Relaxed structures: MgAgInSe2S

The S and Se atoms of MgAgInSe2S were arranged in different patterns on the sites that they share. All patterns used one cell of 12 atoms with 6 of these sites, and the atoms and the lattice relaxed.

MgAgInSe2S (P1), relaxed in HSE06 (VASP):
12
Lattice="-4.4175 -2.0813 -5.3893 -7.0115 2.0785 0.0404 2.5959 4.1608 -5.4295" pbc="T T T"
In -5.033 4.159 -8.956
Se -7.569 4.16 -8.471
Mg -1.199 4.161 -7.162
Mg -8.211 2.079 -7.122
Se -3.716 -0.003 -6.794
Se -3.715 4.158 -6.794
Ag -4.567 2.077 -5.379
Ag 2.446 4.159 -5.419
S -7.104 2.079 -4.899
S -0.092 4.16 -4.94
In -0.616 2.08 -3.567
Se -3.153 2.081 -3.082

MgAgInSe2S (P1), relaxed in PBEsol (VASP):
12
Lattice="-4.3759 -2.0735 -5.333 -6.9397 2.0727 0.0345 2.5643 4.1463 -5.3674" pbc="T T T"
In -4.98 4.145 -8.855
Se -7.529 4.146 -8.426
Mg -8.125 2.073 -7.051
Mg -1.185 4.146 -7.085
Se -3.698 0 -6.664
Se -3.698 4.146 -6.664
Ag 2.399 4.147 -5.373
Ag -4.541 2.073 -5.338
S -6.988 2.072 -4.854
S -0.048 4.146 -4.889
In -0.605 2.072 -3.522
Se -3.154 2.073 -3.093

MgAgInSe2S (P1), relaxed in r2SCAN (VASP):
12
Lattice="-4.4104 -2.0778 -5.3674 -7.004 2.0793 0.0416 2.5927 4.1573 -5.4096" pbc="T T T"
In -5.02 4.158 -8.918
Se -7.565 4.157 -8.444
Mg -8.2 2.079 -7.099
Mg -1.196 4.157 -7.141
Se -3.706 0.002 -6.748
Se -3.706 4.159 -6.748
Ag -4.578 2.081 -5.355
Ag 2.426 4.159 -5.397
S -7.085 2.08 -4.889
S -0.081 4.158 -4.931
In -0.609 2.079 -3.551
Se -3.154 2.078 -3.077

MgAgInSe2S (P1), P1 order with 56% unlike pairs, relaxed in PBEsol (VASP):
12
Lattice="-4.3925 -2.0991 -5.3261 -6.9139 2.0925 -0.0058 2.5242 4.1875 -5.3158" pbc="T T T"
In -5.037 4.178 -8.751
Se -7.587 4.182 -8.365
Mg -8.241 2.02 -7.147
S -3.738 4.161 -6.688
Se -3.803 0.014 -6.59
Ag -4.359 6.159 -5.385
Ag -4.298 2.21 -5.259
Se -6.934 2.098 -4.883
Se -0.056 4.179 -4.903
In -0.729 2.096 -3.443
S -3.179 2.096 -3.026
Mg -3.897 0.069 -1.84

MgAgInSe2S (P1), P1 order with 56% unlike pairs, relaxed in r2SCAN (VASP):
12
Lattice="-4.41 -2.1002 -5.382 -6.9599 2.0963 0.0083 2.5511 4.1922 -5.3865" pbc="T T T"
In -5.053 4.186 -8.855
Se -7.601 4.187 -8.429
Mg -8.274 2.029 -7.213
S -3.725 4.172 -6.812
Se -3.792 0.012 -6.7
Ag -4.393 6.159 -5.423
Ag -4.313 2.224 -5.305
Se -0.093 4.182 -4.961
Se -7.007 2.105 -4.927
In -0.729 2.097 -3.478
S -3.179 2.101 -3.023
Mg -3.909 0.064 -1.859

MgAgInSe2S (P1), P1 order with 50% unlike pairs, relaxed in HSE06 (VASP):
12
Lattice="-4.4142 -2.0972 -5.3933 -6.9728 2.0979 0.0116 2.5603 4.2022 -5.4096" pbc="T T T"
In -5.105 4.204 -8.884
S -7.55 4.205 -8.419
Mg -1.371 4.134 -7.257
Mg -8.258 2.168 -7.244
S -3.758 4.222 -6.855
Se -3.751 -0.011 -6.726
Ag -4.391 2.214 -5.454
Ag -4.334 6.195 -5.322
Se -0.084 4.197 -4.958
Se -7.05 2.1 -4.936
In -0.68 2.096 -3.482
Se -3.22 2.095 -3.059

MgAgInSe2S (P1), P1 order with 50% unlike pairs, relaxed in PBEsol (VASP):
12
Lattice="-4.3895 -2.0892 -5.3232 -6.9126 2.0967 -0.0085 2.5212 4.1948 -5.3225" pbc="T T T"
In -5.084 4.208 -8.774
S -7.535 4.204 -8.341
Mg -8.22 2.167 -7.166
Mg -1.393 4.126 -7.146
S -3.774 4.24 -6.711
Se -3.765 -0.021 -6.572
Ag -4.345 2.225 -5.425
Ag -4.309 6.178 -5.236
Se -6.944 2.103 -4.902
Se -0.047 4.187 -4.891
In -0.684 2.088 -3.427
Se -3.234 2.086 -3.059

MgAgInSe2S (P1), P1 order with 50% unlike pairs, relaxed in r2SCAN (VASP):
12
Lattice="-4.4082 -2.0932 -5.3791 -6.9579 2.0978 0.0056 2.5493 4.1992 -5.3913" pbc="T T T"
In -5.101 4.205 -8.871
S -7.551 4.201 -8.398
Mg -8.257 2.165 -7.228
Mg -1.374 4.131 -7.238
S -3.756 4.232 -6.832
Se -3.76 -0.012 -6.683
Ag -4.379 2.237 -5.452
Ag -4.32 6.175 -5.29
Se -0.074 4.19 -4.954
Se -7.025 2.103 -4.94
In -0.682 2.095 -3.468
Se -3.229 2.092 -3.06
